Relaxed point defects in AlNaO2 (I-42d)

Each is one defect in a periodic cell, named by the atoms that it adds and removes. Nearby atoms may have rearranged, and its site needn't be the most stable one. Unless it was free, the lattice is the bulk crystal's, which may come from another functional.

F in place of one O atom (Al16FNa16O31, charge -1), loosely relaxed in r2SCAN:
64
Lattice="-10.0503 0 0 0 -10.0503 0 -5.0251 -5.0251 7.6787" pbc="T T T"
F -9.006 -8.238 0.03
Al -5.026 -5.016 0.004
Al -10.073 -5.104 0.07
Na -7.543 -2.532 0.08
Al -10.121 -9.931 0.202
O -0.839 -1.434 0.805
O -4.221 -3.754 0.935
O -5.771 -1.235 0.907
O -4.186 -8.791 0.964
O -0.794 -6.384 1.017
O -5.773 -6.241 1.022
O -9.286 -3.868 1.055
Na -7.563 -10.012 1.696
Al -10.124 -7.809 1.884
Al -4.999 -7.548 1.928
Na -2.501 -5.025 1.887
Al -10.081 -2.541 1.906
Al -5.002 -2.483 1.88
Na -2.427 -10.005 1.999
Na -7.554 -5.104 2.022
O -6.254 -8.395 2.836
O -8.79 -6.961 2.769
O -6.274 -3.275 2.799
O -8.803 -11.8 2.854
O -3.771 -11.757 2.873
O -3.779 -6.715 2.89
O -11.3 -3.274 2.962
O -11.303 -8.223 3.188
Na -10.099 -5.163 3.704
Na -10.014 -10.036 3.836
Al -7.527 -7.634 3.787
Na -5.024 -4.999 3.849
Al -7.527 -2.533 3.785
Al -2.542 -12.538 3.865
Na -5.051 -10.045 3.928
Al -12.635 -7.429 3.963
O -6.766 -6.336 4.713
O -8.302 -3.851 4.665
O -6.783 -11.369 4.831
O -11.835 -11.242 4.811
O -3.317 -3.727 4.839
O -8.279 -8.821 4.851
O -3.408 -8.668 4.905
O -11.875 -6.183 4.931
Na -10.009 -12.604 5.51
Na -10.108 -7.541 5.626
Al -12.609 -9.948 5.747
Al -7.526 -5.071 5.681
Al -7.547 -10.105 5.795
Na -5.003 -12.576 5.865
Al -12.605 -4.918 5.905
Na -5.088 -7.434 6.076
O -6.266 -14.37 6.633
O -8.82 -5.803 6.627
O -11.245 -14.189 6.729
O -8.849 -10.88 6.699
O -13.86 -10.737 6.674
O -11.318 -9.26 6.733
O -6.334 -9.351 6.819
O -13.758 -5.694 6.999
Na -12.268 -12.26 7.351
Al -10.006 -15.042 7.647
Na -7.518 -12.621 7.627
Na -7.62 -7.552 7.563
